Relaxed surfaces of HfPt11B3 (P-6m2)

Miller indices refer to the conventional cell with roughly a = 5.7 Å, c = 7.5 Å. A slab's termination, or an adsorbate's site, needn't be the most stable one. Unless it was free, the lattice is the bulk crystal's, which may come from another functional.

A (0001) slab (24 B, 8 Hf and 88 Pt atoms), relaxed in r2SCAN with the first 66 atoms held:
120
Lattice="5.6785 9.8354 0 -5.6785 9.8354 0 0 0 30.1615" pbc="T T F"
Pt -1.561 4.473 6.953
B -1.293 7.566 7.027
Pt -1.561 14.308 6.953
B -1.293 17.402 7.027
Pt -4.722 8.824 7.605
Pt 0.956 8.824 7.605
Pt -1.646 9.415 7.592
Pt 4.032 9.415 7.592
Pt -2.493 11.963 7.614
Pt 3.185 11.963 7.614
Pt 0.224 1.648 7.664
Pt 1.527 4.185 7.748
Pt -2.979 6.65 7.659
Pt 2.699 6.65 7.659
Pt 0.224 11.483 7.664
Pt 1.527 14.021 7.748
Pt 0.026 6.371 7.786
Pt 0.026 16.207 7.786
B -3.603 10.385 8.078
B 2.075 10.385 8.078
B -0.474 3.57 8.393
B -0.474 13.406 8.393
Hf 0 0 10.04
Pt -1.409 2.465 10.04
Pt 1.409 2.465 10.04
Hf -2.839 4.918 10.04
Pt 0 4.905 10.04
Hf 2.839 4.918 10.04
Pt -4.248 7.383 10.04
Pt -1.431 7.383 10.04
Pt 1.431 7.383 10.04
Pt 4.248 7.383 10.04
Pt -2.839 9.823 10.04
Hf 0 9.835 10.04
Pt 2.839 9.823 10.04
Pt -1.409 12.301 10.04
Pt 1.409 12.301 10.04
Pt 0 14.74 10.04
Pt 0 1.661 12.416
Pt -1.401 4.087 12.416
Pt 1.401 4.087 12.416
Pt -2.839 6.579 12.416
Pt 0 6.557 12.376
Pt 2.839 6.579 12.416
Pt -4.24 9.005 12.416
Pt -1.438 9.005 12.416
Pt 1.438 9.005 12.416
Pt 4.24 9.005 12.416
Pt -2.839 11.475 12.376
Pt 0 11.496 12.416
Pt 2.839 11.475 12.376
Pt -1.401 13.923 12.416
Pt 1.401 13.923 12.416
Pt 0 16.392 12.376
B 0 4.966 13.831
B -1.378 7.352 13.831
B 1.378 7.352 13.831
B -2.839 9.884 13.831
B 2.839 9.884 13.831
B -4.217 12.27 13.831
B -1.461 12.27 13.831
B 1.461 12.27 13.831
B 4.217 12.27 13.831
B 0 14.801 13.831
B -1.378 17.188 13.831
B 1.378 17.188 13.831
Pt -1.398 4.079 15.232
Pt 1.423 4.1 15.249
Pt 2.842 6.577 15.246
Pt -1.413 9.031 15.233
Pt 1.44 9.019 15.233
Pt 4.257 9.015 15.246
Pt -0.005 11.486 15.249
Pt -1.405 13.909 15.247
Pt 1.408 13.925 15.241
Pt 0.007 1.649 15.251
Pt -2.843 6.581 15.253
Pt 0 6.555 15.264
Pt -4.226 9.009 15.251
Pt -2.846 11.495 15.297
Pt 2.832 11.493 15.278
Pt 0.002 16.391 15.276
Pt 0.018 4.91 17.61
Pt -4.251 7.406 17.648
Pt -1.378 7.414 17.605
Pt 1.41 7.39 17.585
Pt -2.804 9.89 17.591
Pt 2.835 9.898 17.601
Pt -1.372 12.283 17.619
Pt 1.43 12.321 17.631
Pt 4.215 12.323 17.586
Pt 0.023 14.754 17.599
Pt -1.389 17.2 17.641
Pt 1.35 2.42 17.673
Hf -2.857 14.685 17.748
Hf 2.822 14.708 17.715
Hf 5.665 9.847 17.807
Hf 0.047 9.894 18.02
B -2.837 8.335 19.016
B 2.78 8.272 18.95
B -0.821 6.07 19.138
B -0.82 15.806 19.244
B -4.117 11.667 19.793
Pt -0.414 1.611 19.996
Pt 1.493 4.002 19.979
Pt -1.358 4.106 19.988
Pt -1.373 13.899 19.957
Pt 1.388 14.144 19.995
Pt 2.864 6.407 20.097
Pt -2.72 6.556 20.12
Pt -2.207 11.291 20.073
Pt 0.447 11.518 20.099
Pt 4.369 8.908 20.18
Pt -4.234 9.363 20.177
Pt -1.2 8.883 20.283
Pt 1.435 8.851 20.373
Pt 0.303 16.658 20.605
Pt 0.196 6.464 20.744
B 2.729 12.88 20.74
Pt 2.854 10.989 21.018

A (0001) slab with C added as an adsorbate (24 B, 1 C, 8 Hf and 88 Pt atoms), relaxed in r2SCAN with the first 66 atoms held:
121
Lattice="5.6785 9.8354 0 -5.6785 9.8354 0 0 0 30.1615" pbc="T T F"
Pt -1.561 4.473 6.953
B -1.293 7.566 7.027
Pt -1.561 14.308 6.953
B -1.293 17.402 7.027
Pt -4.722 8.824 7.605
Pt 0.956 8.824 7.605
Pt -1.646 9.415 7.592
Pt 4.032 9.415 7.592
Pt -2.493 11.963 7.614
Pt 3.185 11.963 7.614
Pt 0.224 1.648 7.664
Pt 1.527 4.185 7.748
Pt -2.979 6.65 7.659
Pt 2.699 6.65 7.659
Pt 0.224 11.483 7.664
Pt 1.527 14.021 7.748
Pt 0.026 6.371 7.786
Pt 0.026 16.207 7.786
B -3.603 10.385 8.078
B 2.075 10.385 8.078
B -0.474 3.57 8.393
B -0.474 13.406 8.393
Hf 0 0 10.04
Pt -1.409 2.465 10.04
Pt 1.409 2.465 10.04
Hf -2.839 4.918 10.04
Pt 0 4.905 10.04
Hf 2.839 4.918 10.04
Pt -4.248 7.383 10.04
Pt -1.431 7.383 10.04
Pt 1.431 7.383 10.04
Pt 4.248 7.383 10.04
Pt -2.839 9.823 10.04
Hf 0 9.835 10.04
Pt 2.839 9.823 10.04
Pt -1.409 12.301 10.04
Pt 1.409 12.301 10.04
Pt 0 14.74 10.04
Pt 0 1.661 12.416
Pt -1.401 4.087 12.416
Pt 1.401 4.087 12.416
Pt -2.839 6.579 12.416
Pt 0 6.557 12.376
Pt 2.839 6.579 12.416
Pt -4.24 9.005 12.416
Pt -1.438 9.005 12.416
Pt 1.438 9.005 12.416
Pt 4.24 9.005 12.416
Pt -2.839 11.475 12.376
Pt 0 11.496 12.416
Pt 2.839 11.475 12.376
Pt -1.401 13.923 12.416
Pt 1.401 13.923 12.416
Pt 0 16.392 12.376
B 0 4.966 13.831
B -1.378 7.352 13.831
B 1.378 7.352 13.831
B -2.839 9.884 13.831
B 2.839 9.884 13.831
B -4.217 12.27 13.831
B -1.461 12.27 13.831
B 1.461 12.27 13.831
B 4.217 12.27 13.831
B 0 14.801 13.831
B -1.378 17.188 13.831
B 1.378 17.188 13.831
Pt 1.423 4.101 15.244
Pt -2.834 6.57 15.25
Pt -4.238 9.001 15.235
Pt -1.411 9.02 15.243
Pt 1.437 9.021 15.236
Pt 4.257 9.019 15.248
Pt -1.401 13.915 15.241
Pt 1.419 13.932 15.249
Pt 0 1.645 15.258
Pt -1.389 4.076 15.26
Pt 0.006 6.551 15.275
Pt 2.842 6.593 15.253
Pt -2.838 11.484 15.274
Pt 0.006 11.488 15.252
Pt 2.84 11.502 15.285
Pt -0.009 16.394 15.277
Pt -1.404 2.497 17.636
Pt 1.422 2.507 17.623
Pt -4.241 7.413 17.604
Pt -1.349 7.409 17.637
Pt 1.452 7.382 17.63
Pt -2.835 9.919 17.609
Pt 2.846 9.882 17.56
Pt -1.342 12.29 17.591
Pt 0.037 14.784 17.596
Pt 0.064 4.953 17.676
Pt 1.458 12.362 17.664
Hf -2.826 14.711 17.666
Hf 2.832 14.718 17.742
Pt -1.39 17.214 17.702
Hf 5.653 9.847 17.77
Hf 0.037 9.894 17.88
B -2.842 8.271 18.974
B 2.716 8.379 19.024
B -0.862 6.055 19.238
B -3.751 11.097 19.251
B -0.792 15.799 19.255
Pt -1.41 13.857 19.883
Pt -0.037 1.6 19.998
Pt 1.547 3.919 20.039
Pt -1.265 4.094 20.015
Pt 2.794 11.267 19.998
Pt 0.027 11.498 20.003
Pt 1.289 14.26 20.035
Pt -2.748 6.588 20.191
Pt 2.972 6.566 20.207
Pt 4.374 9.056 20.166
Pt -4.244 9.166 20.233
Pt -1.402 9.161 20.242
Pt 1.295 9.081 20.323
B 2.699 13.081 20.65
Pt 0.163 16.648 20.749
Pt -2.6 11.556 20.758
C 1.419 5.589 20.885
Pt -0.016 6.827 20.913

A (0001) slab with C added as an adsorbate (24 B, 1 C, 8 Hf and 88 Pt atoms), relaxed in r2SCAN with the first 66 atoms held:
121
Lattice="5.6785 9.8354 0 -5.6785 9.8354 0 0 0 30.1615" pbc="T T F"
Pt -1.561 4.473 6.953
B -1.293 7.566 7.027
Pt -1.561 14.308 6.953
B -1.293 17.402 7.027
Pt -4.722 8.824 7.605
Pt 0.956 8.824 7.605
Pt -1.646 9.415 7.592
Pt 4.032 9.415 7.592
Pt -2.493 11.963 7.614
Pt 3.185 11.963 7.614
Pt 0.224 1.648 7.664
Pt 1.527 4.185 7.748
Pt -2.979 6.65 7.659
Pt 2.699 6.65 7.659
Pt 0.224 11.483 7.664
Pt 1.527 14.021 7.748
Pt 0.026 6.371 7.786
Pt 0.026 16.207 7.786
B -3.603 10.385 8.078
B 2.075 10.385 8.078
B -0.474 3.57 8.393
B -0.474 13.406 8.393
Hf 0 0 10.04
Pt -1.409 2.465 10.04
Pt 1.409 2.465 10.04
Hf -2.839 4.918 10.04
Pt 0 4.905 10.04
Hf 2.839 4.918 10.04
Pt -4.248 7.383 10.04
Pt -1.431 7.383 10.04
Pt 1.431 7.383 10.04
Pt 4.248 7.383 10.04
Pt -2.839 9.823 10.04
Hf 0 9.835 10.04
Pt 2.839 9.823 10.04
Pt -1.409 12.301 10.04
Pt 1.409 12.301 10.04
Pt 0 14.74 10.04
Pt 0 1.661 12.416
Pt -1.401 4.087 12.416
Pt 1.401 4.087 12.416
Pt -2.839 6.579 12.416
Pt 0 6.557 12.376
Pt 2.839 6.579 12.416
Pt -4.24 9.005 12.416
Pt -1.438 9.005 12.416
Pt 1.438 9.005 12.416
Pt 4.24 9.005 12.416
Pt -2.839 11.475 12.376
Pt 0 11.496 12.416
Pt 2.839 11.475 12.376
Pt -1.401 13.923 12.416
Pt 1.401 13.923 12.416
Pt 0 16.392 12.376
B 0 4.966 13.831
B -1.378 7.352 13.831
B 1.378 7.352 13.831
B -2.839 9.884 13.831
B 2.839 9.884 13.831
B -4.217 12.27 13.831
B -1.461 12.27 13.831
B 1.461 12.27 13.831
B 4.217 12.27 13.831
B 0 14.801 13.831
B -1.378 17.188 13.831
B 1.378 17.188 13.831
Pt 2.835 6.579 15.244
Pt -4.237 9.009 15.233
Pt -1.417 9.013 15.243
Pt 1.438 9.022 15.232
Pt 4.27 9.025 15.239
Pt -1.413 13.922 15.248
Pt 0.007 1.653 15.255
Pt -1.393 4.071 15.255
Pt 1.41 4.1 15.253
Pt -2.841 6.562 15.256
Pt -0.009 6.555 15.273
Pt -2.82 11.479 15.266
Pt 0.003 11.5 15.275
Pt 2.829 11.495 15.28
Pt 1.408 13.929 15.252
Pt -0.011 16.388 15.264
Pt -1.426 2.469 17.647
Pt -4.269 7.423 17.585
Pt 1.426 7.384 17.583
Pt -2.811 9.89 17.617
Pt 2.88 9.882 17.566
Pt -4.203 12.272 17.583
Pt -1.384 12.321 17.639
Pt 0.01 14.788 17.606
Pt -1.386 17.23 17.633
Pt -0.015 4.971 17.672
Pt -1.381 7.457 17.669
Pt 1.456 12.371 17.675
Hf 2.795 14.739 17.73
Hf 2.819 4.891 17.779
Hf 0.055 9.893 17.836
Hf -5.663 9.846 17.924
B 0.122 3.129 19
B -3.007 8.327 18.982
B 2.736 8.328 18.977
B -0.856 15.884 19.216
B -0.93 6.125 19.252
Pt 0.07 11.426 19.972
Pt -2.771 11.642 20.011
Pt -1.433 14.004 20.02
Pt 1.288 14.116 20.013
Pt -2.875 6.531 20.1
Pt 2.84 6.543 20.141
Pt 2.846 11.113 20.096
Pt -0.055 1.47 20.237
Pt -1.347 4.138 20.171
Pt 1.502 4.178 20.18
Pt 4.418 8.879 20.194
Pt 1.29 8.946 20.283
Pt -1.395 8.997 20.354
Pt -4.264 8.998 20.564
B 2.66 12.923 20.699
Pt 0.143 6.574 20.805
Pt 0.099 16.442 20.829
C -2.774 10.149 21.116

A (0001) slab with O added as an adsorbate (24 B, 8 Hf, 1 O and 88 Pt atoms), relaxed in r2SCAN with the first 66 atoms held:
121
Lattice="5.6785 9.8354 0 -5.6785 9.8354 0 0 0 30.1615" pbc="T T F"
Pt -1.561 4.473 6.953
B -1.293 7.566 7.027
Pt -1.561 14.308 6.953
B -1.293 17.402 7.027
Pt -4.722 8.824 7.605
Pt 0.956 8.824 7.605
Pt -1.646 9.415 7.592
Pt 4.032 9.415 7.592
Pt -2.493 11.963 7.614
Pt 3.185 11.963 7.614
Pt 0.224 1.648 7.664
Pt 1.527 4.185 7.748
Pt -2.979 6.65 7.659
Pt 2.699 6.65 7.659
Pt 0.224 11.483 7.664
Pt 1.527 14.021 7.748
Pt 0.026 6.371 7.786
Pt 0.026 16.207 7.786
B -3.603 10.385 8.078
B 2.075 10.385 8.078
B -0.474 3.57 8.393
B -0.474 13.406 8.393
Hf 0 0 10.04
Pt -1.409 2.465 10.04
Pt 1.409 2.465 10.04
Hf -2.839 4.918 10.04
Pt 0 4.905 10.04
Hf 2.839 4.918 10.04
Pt -4.248 7.383 10.04
Pt -1.431 7.383 10.04
Pt 1.431 7.383 10.04
Pt 4.248 7.383 10.04
Pt -2.839 9.823 10.04
Hf 0 9.835 10.04
Pt 2.839 9.823 10.04
Pt -1.409 12.301 10.04
Pt 1.409 12.301 10.04
Pt 0 14.74 10.04
Pt 0 1.661 12.416
Pt -1.401 4.087 12.416
Pt 1.401 4.087 12.416
Pt -2.839 6.579 12.416
Pt 0 6.557 12.376
Pt 2.839 6.579 12.416
Pt -4.24 9.005 12.416
Pt -1.438 9.005 12.416
Pt 1.438 9.005 12.416
Pt 4.24 9.005 12.416
Pt -2.839 11.475 12.376
Pt 0 11.496 12.416
Pt 2.839 11.475 12.376
Pt -1.401 13.923 12.416
Pt 1.401 13.923 12.416
Pt 0 16.392 12.376
B 0 4.966 13.831
B -1.378 7.352 13.831
B 1.378 7.352 13.831
B -2.839 9.884 13.831
B 2.839 9.884 13.831
B -4.217 12.27 13.831
B -1.461 12.27 13.831
B 1.461 12.27 13.831
B 4.217 12.27 13.831
B 0 14.801 13.831
B -1.378 17.188 13.831
B 1.378 17.188 13.831
Pt -0.005 1.657 15.246
Pt -1.398 4.078 15.249
Pt 1.431 4.108 15.232
Pt 2.84 6.586 15.248
Pt -4.243 9.006 15.24
Pt -1.409 9.028 15.234
Pt 1.441 9.018 15.242
Pt 4.254 9.019 15.245
Pt -1.399 13.919 15.243
Pt 1.426 13.932 15.243
Pt -2.84 6.58 15.252
Pt 0.006 6.553 15.266
Pt -2.837 11.494 15.276
Pt 0.007 11.497 15.255
Pt 2.836 11.491 15.289
Pt 0.006 16.39 15.275
Pt 1.401 2.508 17.599
Pt 0.02 4.912 17.615
Pt -4.232 7.408 17.643
Pt -1.367 7.396 17.6
Pt 1.424 7.381 17.617
Pt -2.833 9.894 17.598
Pt 2.836 9.877 17.597
Pt -1.384 12.301 17.611
Pt 1.424 12.316 17.63
Pt 4.257 12.287 17.619
Pt 0.054 14.746 17.602
Pt -1.371 17.213 17.622
Hf 5.644 9.855 17.813
Hf -2.847 14.712 17.789
Hf 2.825 14.716 17.776
Hf 0.021 9.898 17.913
B -2.744 8.285 19.016
B 2.813 8.264 18.986
B -0.81 6.031 19.182
B -3.757 11.077 19.174
B -0.788 15.83 19.181
Pt 0.039 1.687 20.037
Pt -1.322 4.099 20.011
Pt 1.544 4.164 20.035
Pt 0.053 11.533 20.038
Pt 2.858 11.544 19.995
Pt -1.348 13.932 19.981
Pt 1.478 14.053 20.039
Pt 2.969 6.531 20.166
Pt -2.709 6.566 20.177
Pt 4.362 9.141 20.158
Pt -4.222 9.155 20.218
Pt 1.444 9.181 20.233
Pt -1.285 9.137 20.288
Pt 0.264 6.724 20.637
Pt -2.601 11.613 20.632
Pt 0.228 16.571 20.654
B 2.891 13.177 21.468
O 2.818 13.104 22.702

A (0001) slab (24 B, 8 Hf and 88 Pt atoms), relaxed in r2SCAN with the first 66 atoms held:
120
Lattice="5.6785 9.8354 0 -5.6785 9.8354 0 0 0 30.1615" pbc="T T F"
Pt -1.561 4.473 6.953
B -1.293 7.566 7.027
Pt -1.561 14.308 6.953
B -1.293 17.402 7.027
Pt -4.722 8.824 7.605
Pt 0.956 8.824 7.605
Pt -1.646 9.415 7.592
Pt 4.032 9.415 7.592
Pt -2.493 11.963 7.614
Pt 3.185 11.963 7.614
Pt 0.224 1.648 7.664
Pt 1.527 4.185 7.748
Pt -2.979 6.65 7.659
Pt 2.699 6.65 7.659
Pt 0.224 11.483 7.664
Pt 1.527 14.021 7.748
Pt 0.026 6.371 7.786
Pt 0.026 16.207 7.786
B -3.603 10.385 8.078
B 2.075 10.385 8.078
B -0.474 3.57 8.393
B -0.474 13.406 8.393
Hf 0 0 10.04
Pt -1.409 2.465 10.04
Pt 1.409 2.465 10.04
Hf -2.839 4.918 10.04
Pt 0 4.905 10.04
Hf 2.839 4.918 10.04
Pt -4.248 7.383 10.04
Pt -1.431 7.383 10.04
Pt 1.431 7.383 10.04
Pt 4.248 7.383 10.04
Pt -2.839 9.823 10.04
Hf 0 9.835 10.04
Pt 2.839 9.823 10.04
Pt -1.409 12.301 10.04
Pt 1.409 12.301 10.04
Pt 0 14.74 10.04
Pt 0 1.661 12.416
Pt -1.401 4.087 12.416
Pt 1.401 4.087 12.416
Pt -2.839 6.579 12.416
Pt 0 6.557 12.376
Pt 2.839 6.579 12.416
Pt -4.24 9.005 12.416
Pt -1.438 9.005 12.416
Pt 1.438 9.005 12.416
Pt 4.24 9.005 12.416
Pt -2.839 11.475 12.376
Pt 0 11.496 12.416
Pt 2.839 11.475 12.376
Pt -1.401 13.923 12.416
Pt 1.401 13.923 12.416
Pt 0 16.392 12.376
B 0 4.966 13.831
B -1.378 7.352 13.831
B 1.378 7.352 13.831
B -2.839 9.884 13.831
B 2.839 9.884 13.831
B -4.217 12.27 13.831
B -1.461 12.27 13.831
B 1.461 12.27 13.831
B 4.217 12.27 13.831
B 0 14.801 13.831
B -1.378 17.188 13.831
B 1.378 17.188 13.831
Pt 1.432 4.106 15.231
Pt 2.841 6.59 15.247
Pt -4.241 9.005 15.237
Pt -1.41 9.029 15.231
Pt 1.436 9.022 15.232
Pt 4.261 9.022 15.238
Pt -1.398 13.915 15.245
Pt -0.003 1.657 15.255
Pt -1.396 4.076 15.254
Pt -2.84 6.572 15.252
Pt 0.007 6.555 15.262
Pt -2.836 11.493 15.28
Pt 0.006 11.494 15.261
Pt 2.835 11.501 15.291
Pt 1.42 13.931 15.254
Pt 0.002 16.391 15.273
Pt -1.426 2.476 17.646
Pt 1.398 2.512 17.609
Pt 0.033 4.933 17.606
Pt -4.228 7.417 17.631
Pt -1.364 7.415 17.591
Pt 1.433 7.391 17.61
Pt -2.833 9.903 17.601
Pt 2.838 9.864 17.56
Pt -1.358 12.292 17.619
Pt 0.031 14.779 17.601
Pt -1.369 17.219 17.635
Pt 1.441 12.35 17.671
Hf 5.644 9.851 17.816
Hf -2.846 14.717 17.764
Hf 2.829 14.713 17.778
Hf 0.03 9.89 17.928
B -2.761 8.272 19.007
B 2.816 8.296 18.992
B -0.819 6.076 19.158
B -3.748 11.082 19.181
B -0.806 15.829 19.232
Pt 0.043 1.644 20.041
Pt -1.173 4.12 20.044
Pt 1.592 4.122 20.037
Pt 2.834 11.285 19.982
Pt 0.065 11.473 20.05
Pt -1.387 13.892 19.955
Pt 1.303 14.227 20.052
Pt -2.705 6.539 20.169
Pt 2.951 6.523 20.161
Pt 4.396 9.068 20.193
Pt -4.203 9.151 20.227
Pt 1.385 9.016 20.289
Pt -1.308 9.095 20.294
B 2.79 13.114 20.627
Pt 0.249 6.58 20.694
Pt -2.594 11.575 20.657
Pt 0.184 16.637 20.714
